Relaxed structures from a DFT study of interstitial H in amorphous InGaZnO4 of low density (5.53 g/cm³)

They can include metastable forms and reference structures, such as a clean host or a free molecule. Learned potentials proposed many of the starting structures, and made any amorphous part.

A periodic cell (Ga24HIn24O96Zn24, charge +1), relaxed in r2SCAN:
169
Lattice="13.1141 0 0 0 13.1141 0 0 0 13.1141" pbc="T T T"
Zn 6.48 7.454 0.003
O 5.577 2.994 0.315
In 9.436 6.324 0.383
O 11.839 9.86 0.406
O 11.934 0.433 0.499
O 11.491 6.034 0.461
O 7.938 1.681 0.556
Zn 0.649 10.078 0.643
O 2.001 2.263 0.736
O 3.572 5.236 0.677
Zn 1.898 4.173 0.867
O 6.085 12.27 0.892
O 6.534 9.221 1.021
O 8.207 4.65 1.064
O 3.76 8.209 1.099
Ga 4.731 9.823 1.117
In 7.706 11.017 1.081
O 2.166 12.331 1.371
O 6.165 6.482 1.712
Ga 4.339 6.588 1.676
Ga 2.546 0.927 1.84
O 9.735 0.408 1.981
O 4.378 1.088 2.108
Zn 4.873 2.981 2.099
O 9.339 7.565 2.132
In 10.78 9.147 2.051
O 9.41 10.637 2.139
Zn 12.29 5.83 2.238
Ga 11.542 0.663 2.281
Ga 8.337 1.523 2.383
O 1.273 9.774 2.448
O 0.851 4.625 2.496
O 12.343 7.74 2.551
O 4.252 10.77 2.645
O 11.665 2.451 2.813
Ga 2.435 11.148 2.768
Ga 7.565 4.609 2.858
In 7.335 7.808 2.941
In 5.43 12.592 2.937
O 8.783 3.116 3.229
O 5.968 3.886 3.339
O 3.479 6.35 3.315
O 6.976 11.216 3.264
O 1.79 1.506 3.432
Zn 0.339 2.775 3.36
O 7.026 0.878 3.485
Ga 0.138 8.928 3.616
O 12.387 12.867 3.591
H 2.77 2.679 3.719
O 3.289 3.561 3.681
Ga 2.202 5.105 3.669
Ga 10.489 3.454 3.809
O 11.181 5.163 3.765
Zn 9.881 6.632 3.813
O 8.031 5.998 3.916
O 5.508 8.281 3.88
O 11.698 9.941 3.918
Zn 8.797 10.957 3.962
O 2.083 11.723 4.446
O 8.071 9.126 4.497
Ga 4.488 7.058 4.693
Ga 11.571 11.604 4.676
In 6.056 10.076 4.755
In 0.938 0.253 5.013
In 4.956 3.635 5.19
O 9.854 11.967 5.187
Ga 6.69 1.092 5.263
O 4.873 1.558 5.309
O 1.614 5.51 5.334
O 0.487 8.27 5.281
O 4.99 11.842 5.309
O 0.248 2.23 5.394
O 10.361 7.29 5.579
O 10.416 3.338 5.666
O 5.156 5.655 5.69
O 3.422 8.025 5.81
Zn 3.122 11.636 6.005
O 7.057 2.748 6.101
Ga 1.777 7.242 6.065
Zn 8.828 8.435 6.115
O 12.735 11.977 6.067
Zn 1.31 3.732 6.258
In 11.006 5.352 6.339
Zn 11.957 8.2 6.355
O 7.326 12.993 6.497
Zn 3.574 1.328 6.761
O 3.107 3.274 6.784
O 6.015 9.711 6.827
O 2.111 0.14 6.909
In 11.948 2.176 6.939
O 12.669 4.173 7.079
In 8.835 2.967 7.152
In 9.213 12.369 7.2
Zn 4.331 8.866 7.313
O 7.674 7.345 7.426
O 8.923 10.05 7.351
In 5.699 11.901 7.429
O 10.1 1.357 7.532
In 5.926 6.03 7.549
O 3.575 10.635 7.61
O 9.392 4.899 7.665
O 11.909 6.696 7.715
Ga 12.58 11.197 7.708
Zn 6.087 2.116 7.784
O 1.592 7.096 7.844
O 11.945 9.469 7.75
O 4.931 0.66 8.139
O 5.391 4.002 8.196
Zn 0.322 5.624 8.176
O 10.958 11.858 8.364
In 7.297 9.397 8.497
O 12.627 1.156 8.628
Ga 8.683 6.262 8.621
O 4.683 7.387 8.615
Zn 10.343 9.954 8.759
O 7.57 2.661 8.918
In 3.381 3.756 8.881
O 0.82 11.379 8.942
In 1.417 0.422 9.152
Ga 2.625 10.798 9.15
O 6.482 11.187 9.209
O 1.535 4.605 9.252
Zn 2.77 7.454 9.254
O 8.699 13.056 9.336
O 7.039 5.711 9.415
Zn 11.726 7.586 9.42
In 10.831 0.463 9.622
O 2.928 1.915 9.733
O 9.741 7.268 9.668
Ga 6.436 4.029 9.959
Zn 4.579 0.433 10.143
O 2.444 9.239 10.125
O 3.061 12.273 10.089
Zn 5.816 7.132 10.306
O 7.078 8.512 10.321
O 9.204 9.998 10.323
Ga 8.005 1.52 10.365
Zn 7.884 11.686 10.496
O 4.643 4.335 10.653
O 12.002 9.124 10.656
O 12.711 6.35 10.754
Ga 1.118 5.397 10.863
Zn 0.636 9.862 10.868
O 6.455 0.642 10.991
O 2.609 6.562 11.028
Ga 8.761 8.116 11.036
O 0.731 0.878 11.189
O 9.724 1.557 11.152
O 7.489 3.342 11.304
O 11.354 12.319 11.337
In 2.319 2.069 11.789
Ga 3.851 5.38 11.946
In 10.589 10.394 11.884
O 1.925 4.195 12.004
O 4.915 7.016 11.979
O 7.95 6.743 12.133
O 3.825 0.608 12.158
In 3.07 8.415 12.178
O 0.953 11.332 12.218
Ga 12.93 12.809 12.223
Zn 2.919 11.958 12.297
In 12.195 7.675 12.393
O 10.034 8.286 12.435
O 8.777 11.698 12.446
O 1.014 8.528 12.567
O 3.893 10.314 12.652
In 9.83 0.412 12.887
In 5.734 0.906 12.988
Ga 7.353 3.42 13.104

A periodic cell (Ga24HIn24O96Zn24, charge +1), relaxed in HSE06:
169
Lattice="13.1141 0 0 0 13.1141 0 0 0 13.1141" pbc="T T T"
O 5.644 2.926 0.358
O 11.467 6.047 0.434
In 9.424 6.338 0.393
O 11.818 9.89 0.414
O 11.915 0.442 0.487
O 8.031 1.688 0.551
O 3.582 5.247 0.647
O 2.046 2.256 0.733
Zn 0.627 10.08 0.653
Zn 1.919 4.164 0.856
O 6.144 12.329 0.902
O 6.505 9.265 0.978
O 8.203 4.656 1.072
O 3.741 8.202 1.09
Ga 4.705 9.813 1.11
In 7.707 11.012 1.064
O 2.144 12.342 1.381
O 6.16 6.529 1.703
Ga 4.337 6.587 1.663
Ga 2.533 0.927 1.864
O 9.743 0.37 1.998
In 10.769 9.143 2.036
Zn 4.943 2.892 2.14
O 9.331 7.563 2.141
O 9.375 10.596 2.134
O 4.351 1.056 2.181
Zn 12.29 5.833 2.201
Ga 11.541 0.654 2.277
Ga 8.362 1.496 2.386
O 0.87 4.629 2.484
O 12.336 7.748 2.524
O 1.268 9.783 2.458
O 4.241 10.788 2.616
O 11.655 2.431 2.833
Ga 2.426 11.16 2.769
Ga 7.588 4.577 2.873
In 5.449 12.578 2.92
In 7.339 7.777 2.971
O 8.794 3.094 3.229
O 3.497 6.333 3.307
O 6.962 11.205 3.277
O 1.768 1.521 3.44
Zn 0.325 2.787 3.359
O 5.974 3.891 3.353
O 7.026 0.885 3.48
Ga 0.123 8.924 3.603
O 12.39 12.862 3.583
H 2.762 2.685 3.743
O 3.279 3.559 3.726
Ga 2.207 5.105 3.664
O 11.172 5.154 3.684
Ga 10.493 3.462 3.813
Zn 9.892 6.612 3.821
O 8.037 5.979 3.914
O 5.519 8.277 3.896
O 11.69 9.942 3.896
Zn 8.794 10.935 3.957
O 2.096 11.754 4.439
O 8.063 9.106 4.505
Ga 4.491 7.05 4.688
Ga 11.574 11.601 4.662
In 6.06 10.069 4.763
In 0.931 0.258 5.013
In 4.947 3.648 5.191
O 9.859 11.947 5.183
Ga 6.713 1.109 5.259
O 1.615 5.51 5.324
O 0.476 8.253 5.261
O 4.995 11.825 5.336
O 4.906 1.59 5.357
O 0.236 2.225 5.413
O 10.364 7.256 5.599
O 10.418 3.395 5.673
O 5.156 5.653 5.7
O 3.419 8.011 5.794
Ga 1.773 7.242 6.049
Zn 3.117 11.644 6.012
O 12.739 11.97 6.049
O 7.098 2.748 6.107
Zn 8.819 8.408 6.121
Zn 1.311 3.732 6.253
In 10.99 5.356 6.412
Zn 11.967 8.192 6.369
O 7.341 12.993 6.481
Zn 3.573 1.337 6.781
O 3.101 3.278 6.811
O 6.008 9.699 6.825
O 2.107 0.152 6.902
In 11.957 2.193 6.958
O 12.671 4.179 7.095
In 8.848 2.977 7.167
In 9.226 12.387 7.177
Zn 4.316 8.868 7.297
O 8.916 10.035 7.349
O 7.657 7.313 7.43
In 5.716 11.912 7.412
O 10.112 1.375 7.504
In 5.904 6.026 7.563
O 3.549 10.619 7.61
O 9.395 4.888 7.727
O 11.919 6.701 7.734
O 11.935 9.486 7.738
Ga 12.575 11.203 7.691
Zn 6.095 2.13 7.772
O 1.597 7.108 7.826
O 4.949 0.659 8.137
O 5.382 4.005 8.212
Zn 0.342 5.632 8.175
O 10.953 11.876 8.337
In 7.291 9.402 8.477
O 12.619 1.167 8.643
Ga 8.654 6.258 8.648
O 4.666 7.386 8.608
Zn 10.335 9.972 8.747
O 7.569 2.671 8.922
In 3.379 3.743 8.895
O 0.811 11.399 8.92
Ga 2.601 10.795 9.141
In 1.403 0.422 9.158
O 6.495 11.194 9.178
O 1.567 4.636 9.256
Zn 2.75 7.454 9.261
O 8.715 13.07 9.312
O 7.015 5.712 9.429
Zn 11.708 7.556 9.448
In 10.834 0.456 9.618
O 2.91 1.912 9.734
O 9.726 7.265 9.674
Ga 6.431 4.029 9.969
Zn 4.568 0.419 10.123
O 2.421 9.243 10.127
O 3.042 12.267 10.08
Zn 5.81 7.17 10.291
O 7.099 8.521 10.291
O 9.218 10.011 10.331
Ga 8.019 1.525 10.351
Zn 7.905 11.69 10.466
O 4.639 4.328 10.667
O 11.997 9.114 10.664
O 12.713 6.337 10.769
Ga 1.116 5.381 10.875
Zn 0.624 9.859 10.889
O 6.477 0.633 10.971
O 2.595 6.565 11.045
Ga 8.77 8.133 11.038
O 9.732 1.543 11.14
O 0.741 0.872 11.197
O 7.482 3.336 11.31
O 11.363 12.313 11.317
In 2.319 2.058 11.792
Ga 3.866 5.411 11.93
In 10.594 10.403 11.885
O 1.896 4.168 12.001
O 4.907 7.047 11.961
O 3.842 0.604 12.138
O 7.956 6.781 12.148
In 3.041 8.419 12.184
O 0.937 11.337 12.224
Ga 12.918 12.813 12.218
Zn 2.907 11.957 12.281
In 12.184 7.672 12.385
O 10.04 8.302 12.437
O 8.796 11.707 12.454
O 0.992 8.526 12.578
O 3.866 10.307 12.651
In 9.824 0.423 12.89
In 5.754 0.892 12.935
Ga 7.399 3.399 13.111
Zn 6.47 7.493 13.109

A periodic cell (Ga24HIn24O96Zn24, charge -1), relaxed in r2SCAN:
169
Lattice="13.1141 0 0 0 13.1141 0 0 0 13.1141" pbc="T T T"
Ga 7.225 3.473 0.012
Zn 6.417 7.524 0.04
O 5.42 3.103 0.219
H 0.874 5.863 0.323
O 12 0.585 0.468
In 9.514 6.321 0.505
O 7.745 1.745 0.62
Zn 0.532 10.19 0.583
O 11.755 10.589 0.57
O 3.586 5.244 0.714
O 11.377 5.547 0.717
O 2.087 2.444 0.756
Zn 1.717 4.395 0.778
O 6.003 12.255 0.887
O 8.105 4.724 1.036
O 3.723 8.272 1.044
O 6.475 9.285 1.008
Ga 4.694 9.909 1.082
In 7.662 11.063 1.063
O 2.195 12.393 1.283
O 6.101 6.556 1.746
Ga 4.271 6.659 1.677
Ga 2.558 1.015 1.816
In 10.775 9.174 1.81
O 9.742 0.483 1.888
Zn 4.598 3.232 1.98
O 4.408 1.143 2.053
O 9.291 10.538 2.142
O 9.346 7.583 2.23
O 12.432 7.719 2.217
Ga 11.566 0.697 2.254
O 1.25 9.81 2.344
Ga 8.325 1.564 2.37
Zn 12.282 5.717 2.437
O 4.198 10.822 2.622
O 0.811 4.604 2.65
Ga 2.381 11.208 2.71
O 11.713 2.443 2.906
Ga 7.569 4.594 2.856
In 5.41 12.638 2.943
In 7.324 7.829 2.97
O 8.846 3.149 3.195
O 6.036 3.734 3.231
O 1.6 1.291 3.321
O 3.364 6.522 3.3
O 6.919 11.217 3.283
Zn 0.455 2.785 3.377
O 7.114 0.811 3.519
O 3.367 3.65 3.539
Ga 0.118 8.879 3.453
O 12.301 12.783 3.534
Ga 2.275 5.081 3.676
O 11.675 9.851 3.806
Ga 10.525 3.427 3.874
O 7.983 5.99 3.929
Zn 9.824 6.649 3.893
O 5.495 8.313 3.893
O 11.152 5.18 3.978
Zn 8.752 10.911 3.956
O 2.008 11.617 4.438
O 8.027 9.121 4.58
Ga 11.536 11.507 4.618
Ga 4.475 7.065 4.673
In 6.022 10.095 4.783
In 0.89 0.205 4.956
In 4.873 3.599 5.003
O 0.436 8.096 5.083
O 9.835 11.836 5.219
Ga 6.77 1.065 5.282
O 4.946 11.842 5.341
O 4.955 1.544 5.356
O 0.291 2.205 5.421
O 1.732 5.486 5.381
O 5.162 5.631 5.615
O 10.349 7.286 5.64
O 10.436 3.274 5.727
O 3.43 8.053 5.801
Ga 1.788 7.254 5.99
Zn 3.08 11.618 5.988
O 12.644 12.061 6.02
O 7.172 2.694 6.11
Zn 1.341 3.712 6.228
Zn 8.872 8.477 6.176
Zn 12.013 8.144 6.344
In 11.009 5.34 6.37
O 7.346 12.904 6.504
Zn 3.576 1.306 6.73
O 3.123 3.238 6.782
O 2.115 0.118 6.867
In 11.986 2.158 6.943
O 6.008 9.728 6.863
O 12.696 4.192 7.075
In 8.88 2.92 7.223
In 9.228 12.291 7.247
Zn 4.317 8.866 7.323
O 7.692 7.327 7.436
In 5.949 6.002 7.48
O 11.932 9.577 7.492
O 8.991 10.002 7.505
In 5.666 11.916 7.457
O 10.14 1.31 7.58
O 3.566 10.631 7.616
Ga 12.579 11.255 7.649
Zn 6.078 2.15 7.716
O 9.402 4.875 7.702
O 11.848 6.711 7.822
O 1.51 7.261 7.773
Zn 0.343 5.697 8.097
O 4.948 0.682 8.16
O 5.424 4.008 8.151
O 10.972 11.845 8.423
In 7.28 9.428 8.515
Ga 8.678 6.246 8.642
O 4.638 7.323 8.553
O 12.645 1.187 8.662
O 7.552 2.641 8.945
In 3.411 3.759 8.853
Zn 10.516 9.896 8.865
O 0.821 11.434 8.875
Ga 2.588 10.81 9.142
In 1.433 0.443 9.163
O 1.634 4.779 9.164
Zn 2.718 7.444 9.206
O 6.473 11.207 9.251
O 7.037 5.707 9.417
O 8.689 13.05 9.376
In 10.82 0.474 9.63
O 2.928 1.941 9.726
Zn 11.69 7.416 9.659
O 9.71 7.143 9.822
Ga 6.445 4.021 9.937
O 2.397 9.239 10.097
O 3.07 12.286 10.059
Zn 4.593 0.446 10.159
Zn 5.706 7.08 10.249
O 6.997 8.447 10.26
O 11.907 9.285 10.327
Ga 7.996 1.543 10.421
O 9.232 9.882 10.505
O 4.675 4.398 10.585
Zn 7.755 11.82 10.611
Ga 1.202 5.411 10.838
Zn 0.556 9.792 10.827
O 12.732 6.27 10.9
O 2.639 6.631 11.034
Ga 8.677 8.166 10.99
O 6.468 0.626 11.056
O 0.763 0.903 11.213
O 9.719 1.58 11.179
O 7.472 3.372 11.328
O 11.335 12.352 11.355
In 2.357 2.086 11.818
O 2.131 4.193 11.859
In 10.759 10.288 11.893
Ga 3.876 5.337 11.971
O 4.959 6.962 11.985
O 3.833 0.615 12.133
O 0.949 11.347 12.11
In 2.995 8.459 12.167
Ga 12.935 12.826 12.232
Zn 2.887 11.985 12.292
O 8.113 7.131 12.372
O 8.697 11.751 12.433
O 0.895 8.623 12.513
O 3.878 10.34 12.586
In 9.921 0.336 12.844
O 10.681 8.179 12.837
In 12.573 7.098 12.916
In 5.677 0.966 13.081

A periodic cell (Ga24HIn24O96Zn24, charge -1), relaxed in HSE06:
169
Lattice="13.1141 0 0 0 13.1141 0 0 0 13.1141" pbc="T T T"
Ga 7.247 3.466 0.028
Zn 6.425 7.557 0.026
O 5.454 3.069 0.264
H 0.851 5.859 0.3
O 11.978 0.58 0.458
In 9.504 6.321 0.52
O 7.783 1.748 0.618
Zn 0.513 10.187 0.588
O 11.733 10.574 0.562
O 2.092 2.421 0.746
O 3.59 5.264 0.693
O 11.36 5.547 0.707
Zn 1.742 4.376 0.774
O 6.438 9.341 0.909
O 6.048 12.306 0.888
O 3.709 8.27 1.025
In 7.657 11.055 1.023
O 8.101 4.722 1.063
Ga 4.669 9.907 1.05
O 2.176 12.395 1.282
O 6.105 6.617 1.744
Ga 4.279 6.668 1.658
Ga 2.546 1.005 1.825
In 10.762 9.159 1.796
O 9.743 0.46 1.884
Zn 4.642 3.159 2.034
O 4.387 1.114 2.091
O 9.261 10.501 2.109
Ga 11.558 0.695 2.245
O 9.337 7.568 2.244
O 12.414 7.717 2.226
Ga 8.333 1.536 2.37
Zn 12.289 5.704 2.415
O 1.236 9.815 2.352
O 0.832 4.6 2.638
O 4.19 10.837 2.579
Ga 2.374 11.208 2.702
O 11.704 2.434 2.908
Ga 7.6 4.551 2.887
In 5.429 12.618 2.914
In 7.337 7.774 3.031
O 8.861 3.115 3.206
O 1.589 1.296 3.325
O 6.048 3.741 3.275
O 3.392 6.513 3.289
O 6.911 11.201 3.284
Zn 0.441 2.782 3.369
O 7.106 0.808 3.52
Ga 0.099 8.879 3.45
O 12.294 12.792 3.529
O 3.38 3.653 3.56
Ga 2.289 5.084 3.661
O 11.665 9.862 3.785
Ga 10.533 3.422 3.891
O 8.008 5.956 3.946
Zn 9.85 6.634 3.903
O 5.523 8.312 3.932
Zn 8.76 10.889 3.928
O 11.164 5.167 3.961
O 2.023 11.641 4.423
O 8.038 9.107 4.588
Ga 11.535 11.511 4.604
Ga 4.474 7.068 4.673
In 6.048 10.098 4.8
In 0.889 0.206 4.952
In 4.863 3.621 5.024
O 0.431 8.105 5.082
O 9.834 11.822 5.208
Ga 6.789 1.074 5.285
O 4.99 1.594 5.427
O 0.284 2.198 5.433
O 1.734 5.491 5.357
O 4.96 11.832 5.359
O 5.159 5.64 5.63
O 10.45 3.297 5.742
O 10.355 7.265 5.66
O 3.425 8.049 5.792
Ga 1.784 7.254 5.976
Zn 3.084 11.63 5.984
O 12.652 12.047 6
O 7.231 2.677 6.124
Zn 1.341 3.716 6.213
Zn 8.865 8.457 6.194
In 11.009 5.338 6.402
Zn 12.022 8.137 6.364
O 7.356 12.897 6.496
O 2.117 0.127 6.848
Zn 3.571 1.323 6.758
O 3.111 3.251 6.807
O 6.017 9.73 6.872
In 11.999 2.171 6.96
O 12.702 4.194 7.081
In 8.903 2.924 7.248
In 9.233 12.294 7.229
Zn 4.316 8.876 7.306
O 7.681 7.3 7.437
In 5.674 11.932 7.448
In 5.932 6.006 7.495
O 11.924 9.585 7.494
O 8.983 10.001 7.515
O 10.159 1.322 7.572
O 3.556 10.63 7.615
Ga 12.571 11.258 7.632
Zn 6.087 2.169 7.703
O 9.417 4.867 7.734
O 11.861 6.704 7.83
O 1.518 7.248 7.756
Zn 0.356 5.69 8.104
O 4.963 0.689 8.166
O 5.409 4.019 8.159
O 10.964 11.858 8.401
O 4.631 7.332 8.549
In 7.28 9.457 8.523
Ga 8.662 6.235 8.649
O 12.637 1.195 8.677
O 0.816 11.452 8.848
In 3.405 3.754 8.868
Zn 10.514 9.91 8.869
O 7.548 2.666 8.954
Ga 2.57 10.812 9.128
In 1.413 0.443 9.176
O 1.655 4.799 9.183
Zn 2.708 7.444 9.204
O 6.464 11.226 9.24
O 7.023 5.707 9.421
O 8.691 13.078 9.359
In 10.81 0.471 9.623
O 2.903 1.941 9.721
Zn 11.678 7.396 9.671
O 9.702 7.126 9.82
Ga 6.438 4.029 9.947
Zn 4.572 0.444 10.143
O 2.377 9.243 10.086
O 3.044 12.285 10.053
Zn 5.708 7.108 10.24
O 7.021 8.45 10.24
O 11.909 9.276 10.327
Ga 8.009 1.572 10.42
O 9.255 9.862 10.528
O 4.669 4.379 10.597
Zn 7.706 11.899 10.612
Zn 0.553 9.784 10.835
Ga 1.202 5.404 10.859
O 12.733 6.256 10.904
O 6.489 0.631 11.048
O 2.632 6.638 11.045
Ga 8.688 8.157 10.988
O 0.77 0.897 11.222
O 9.727 1.58 11.173
O 7.462 3.377 11.34
O 11.325 12.352 11.342
In 2.356 2.08 11.817
O 2.135 4.181 11.859
In 10.775 10.28 11.883
Ga 3.88 5.357 11.96
O 4.967 6.964 11.973
O 3.848 0.622 12.115
O 0.921 11.349 12.112
In 2.964 8.46 12.167
Ga 12.917 12.83 12.223
Zn 2.865 11.992 12.277
O 8.127 7.134 12.376
O 8.675 11.785 12.42
O 0.878 8.616 12.521
O 3.835 10.336 12.569
In 9.91 0.34 12.836
O 10.686 8.168 12.848
In 12.557 7.086 12.906
In 5.694 0.971 13.051

A periodic cell (Ga24HIn24O96Zn24, charge -1), relaxed in r2SCAN:
169
Lattice="13.1141 0 0 0 13.1141 0 0 0 13.1141" pbc="T T T"
In 5.725 0.813 0.006
Zn 6.407 7.488 0.031
Ga 7.307 3.356 0.085
O 11.79 9.798 0.341
O 11.363 6.095 0.378
In 9.315 6.323 0.395
O 11.964 0.415 0.482
O 5.579 2.878 0.518
O 8.01 1.643 0.575
O 3.512 5.335 0.63
Zn 0.607 10.061 0.644
O 2.412 2.256 0.727
Zn 1.942 4.109 0.863
O 3.756 8.321 1.031
O 6.548 9.243 0.993
O 8.128 4.618 1.149
Ga 4.772 9.923 1.067
In 7.783 10.969 1.139
O 6.175 12.216 1.054
O 2.206 12.311 1.31
Ga 4.241 6.689 1.653
O 6.06 6.543 1.76
Ga 2.64 0.879 1.903
O 9.808 0.339 1.975
In 10.778 9.081 2.027
Zn 12.28 5.789 2.093
O 9.283 7.556 2.14
O 9.464 10.603 2.197
Ga 11.624 0.59 2.29
O 4.454 0.927 2.302
Zn 4.741 2.906 2.264
Ga 8.395 1.415 2.386
O 0.838 4.624 2.43
O 12.398 7.711 2.414
O 1.237 9.829 2.46
O 4.265 10.789 2.609
Ga 2.469 11.158 2.757
O 11.734 2.352 2.877
Ga 7.576 4.467 2.98
In 7.295 7.807 3.009
In 5.548 12.456 3.182
O 1.631 1.344 3.332
Zn 0.439 2.79 3.342
O 8.82 2.991 3.302
O 3.333 6.617 3.266
O 11.093 5.079 3.443
O 3.376 3.757 3.479
O 7.041 11.028 3.452
O 12.471 12.718 3.537
O 7.134 0.807 3.553
O 6.131 3.484 3.568
Ga 2.228 5.172 3.554
Ga 0.141 8.859 3.569
Ga 10.55 3.392 3.818
Zn 9.854 6.506 3.78
O 7.977 5.956 3.903
O 11.688 9.839 3.915
O 5.593 8.436 4.014
Zn 8.889 10.823 4.045
O 2.295 11.772 4.454
Ga 4.43 7.24 4.647
O 8.27 8.95 4.643
Ga 11.655 11.517 4.657
In 1.013 0.208 5.011
Ga 6.823 1.936 4.968
In 4.572 3.812 5.193
O 0.415 8.16 5.219
In 6.41 10.006 5.23
O 9.955 11.939 5.161
O 1.641 5.491 5.256
O 0.281 2.189 5.42
O 10.436 7.049 5.545
O 5.19 11.792 5.53
O 5.025 1.809 5.575
O 4.999 5.783 5.629
O 10.436 3.362 5.679
O 3.312 8.123 5.758
Ga 1.757 7.217 6.015
O 12.811 11.926 6.049
O 7.12 3.416 6.113
Zn 3.273 11.576 6.074
Zn 1.276 3.765 6.169
Zn 8.75 7.947 6.197
Zn 11.925 8.116 6.336
O 7.602 0.856 6.462
In 10.913 5.26 6.571
O 3.037 3.314 6.79
O 2.19 0.098 6.923
Zn 3.58 1.366 6.89
O 7.716 11.126 6.905
In 12.034 2.191 7.001
O 6.138 8.818 6.977
In 9.237 12.645 7.02
O 12.709 4.187 7.114
In 8.785 2.877 7.218
O 7.95 6.516 7.184
In 6.165 12.515 7.318
In 5.967 6.028 7.449
Zn 4.259 8.692 7.386
O 10.21 1.405 7.589
Zn 6.024 2.397 7.582
H 9.057 8.991 7.597
O 11.848 9.494 7.616
O 3.425 10.384 7.556
Ga 12.534 11.197 7.701
O 11.842 6.708 7.798
O 1.525 7.135 7.793
O 5.004 0.851 8.249
O 9.699 4.528 8.151
Zn 0.295 5.676 8.204
O 5.276 4.122 8.251
O 10.833 11.816 8.256
In 7.223 9.776 8.53
O 12.648 1.035 8.638
O 4.537 7.144 8.641
Zn 10.218 9.893 8.572
Ga 8.711 5.938 8.778
In 3.312 3.821 8.907
O 7.431 2.696 8.983
O 0.751 11.313 8.979
Ga 2.588 10.725 9.098
In 1.46 0.382 9.176
O 8.638 0.042 9.28
O 1.526 4.741 9.299
Zn 2.658 7.348 9.279
O 6.207 11.495 9.278
O 7.003 5.684 9.528
Zn 11.591 7.518 9.505
In 10.789 0.417 9.592
O 2.763 2.002 9.668
O 9.654 7.132 9.764
Ga 6.343 4.02 10.014
O 3.077 12.221 9.987
O 2.389 9.186 10.122
O 9.087 10.108 10.138
Zn 4.878 13.055 10.124
Zn 5.765 7.163 10.199
O 7.019 8.562 10.179
Ga 7.99 1.587 10.409
O 11.92 9.128 10.616
Zn 7.792 11.885 10.553
O 4.566 4.25 10.772
O 12.666 6.372 10.806
Zn 0.573 9.871 10.818
Ga 1.044 5.373 10.963
Ga 8.628 8.097 10.986
O 2.543 6.547 11.11
O 6.64 0.474 11.171
O 0.838 0.819 11.246
O 9.74 1.552 11.15
O 11.364 12.301 11.293
O 7.389 3.299 11.39
In 2.456 2.043 11.756
In 10.499 10.394 11.783
Ga 3.885 5.482 11.94
O 4.909 7.098 11.917
O 3.949 0.504 12.051
O 1.692 4.08 12.054
O 7.847 6.744 12.14
In 3.044 8.489 12.139
O 0.933 11.291 12.209
Ga 12.94 12.786 12.202
In 12.131 7.739 12.398
O 9.857 8.403 12.374
Zn 2.878 11.97 12.352
O 8.812 11.681 12.469
O 0.983 8.541 12.552
O 3.966 10.373 12.565
In 9.854 0.413 12.889
